Relaxed structures from a DFT study of the 180° domain wall on (11-20) in wurtzite BN

They can include metastable forms and reference structures, such as a clean host or a free molecule. Learned potentials proposed many of the starting structures, and made any amorphous part.

The unit cell (BN), relaxed in r2SCAN+rVV10:
{"group": "P6_3mc", "cell": {"a": 2.644, "c": 4.187}, "sites": [["B", "2b", "1/3", "2/3", 0.0629], ["N", "2b", "1/3", "2/3", 0.4371]]}

The unit cell (BN), relaxed in LDA:
{"group": "P6_3mc", "cell": {"a": 2.624, "c": 4.156}, "sites": [["B", "2b", "1/3", "2/3", 0.0625], ["N", "2b", "1/3", "2/3", 0.4375]]}

The unit cell (BN), relaxed in HSE06:
{"group": "P6_3mc", "cell": {"a": 2.636, "c": 4.172}, "sites": [["B", "2b", "1/3", "2/3", 0.0625], ["N", "2b", "1/3", "2/3", 0.4375]]}

The unit cell (BN), relaxed in r2SCAN:
{"group": "P6_3mc", "cell": {"a": 2.646, "c": 4.19}, "sites": [["B", "2b", "1/3", "2/3", 0.0629], ["N", "2b", "1/3", "2/3", 0.4371]]}

The unit cell (BN), relaxed in PBEsol:
{"group": "P6_3mc", "cell": {"a": 2.643, "c": 4.184}, "sites": [["B", "2b", "1/3", "2/3", 0.0625], ["N", "2b", "1/3", "2/3", 0.4375]]}
